Relaxed structures from a DFT study of the recoil ejection of F from the surface of initially bare Si(100), with buckled dimers (p(2×2)), then modified (added F: 1.7 per nm²)

They can include metastable forms, forms that only their symmetry keeps from distorting, and reference structures, such as a clean host or a free molecule. Many lattices were held, and may come from another functional. Learned potentials proposed many of the starting structures, and made any amorphous part.

A slab (2 F, 16 H and 56 Si atoms), relaxed in r2SCAN with the first 32 atoms held:
74
Lattice="10.8715 0 0 0 10.8715 0 0 0 24.4" pbc="T T F"
H 0.814 0.797 2.007
H 6.227 0.815 2
H 1.92 1.904 2.007
H 7.338 1.927 2
H 3.515 3.532 2.007
H 8.969 3.509 2
H 4.622 4.638 2.007
H 10.08 4.62 2
H 6.25 6.233 2.007
H 0.791 6.251 2
H 7.356 7.339 2.007
H 1.903 7.362 2
H 3.533 8.945 2
H 8.951 8.968 2.007
H 4.644 10.056 2
H 10.057 10.074 2.007
Si 0 0 2.928
Si 5.436 0 2.928
Si 2.718 2.718 2.928
Si 8.154 2.718 2.928
Si 0 5.436 2.928
Si 5.436 5.436 2.928
Si 2.718 8.154 2.928
Si 8.154 8.154 2.928
Si 4.077 1.359 4.287
Si 9.513 1.359 4.287
Si 1.359 4.077 4.287
Si 6.795 4.077 4.287
Si 4.077 6.795 4.287
Si 9.513 6.795 4.287
Si 1.359 9.513 4.287
Si 6.795 9.513 4.287
Si 2.673 0.045 5.641
Si 0.019 2.7 5.641
Si 5.429 2.727 5.647
Si 2.752 5.395 5.645
Si 8.11 5.479 5.638
Si 5.443 8.147 5.646
Si 10.862 8.161 5.647
Si 8.195 10.837 5.645
Si 6.821 1.349 6.923
Si 9.497 4.093 6.884
Si 1.368 6.767 6.923
Si 4.052 9.538 6.907
Si 1.345 1.373 7.105
Si 4.088 4.052 7.088
Si 6.776 6.814 7.093
Si 9.538 9.502 7.088
Si 8.198 2.711 8.231
Si 0.007 5.39 8.232
Si 2.719 8.152 8.238
Si 5.437 10.87 8.24
Si 2.726 2.716 8.513
Si 5.419 5.441 8.485
Si 8.149 8.171 8.485
Si 0.002 10.864 8.512
Si 6.883 4.03 9.714
Si 9.559 6.706 9.716
Si 4.072 1.201 9.777
Si 9.403 1.389 9.759
Si 1.33 4.187 9.759
Si 3.932 6.794 9.766
Si 1.517 9.517 9.774
Si 6.798 9.658 9.768
Si 6.151 1.955 10.491
Si 0.763 7.438 10.49
Si 4.743 8.848 10.505
Si 10.419 3.172 10.915
Si 8.711 4.877 10.934
Si 7.751 0.432 11.194
Si 2.288 5.841 11.194
Si 3.169 10.419 11.228
F 10.792 2.796 12.442
F 8.299 5.284 12.443
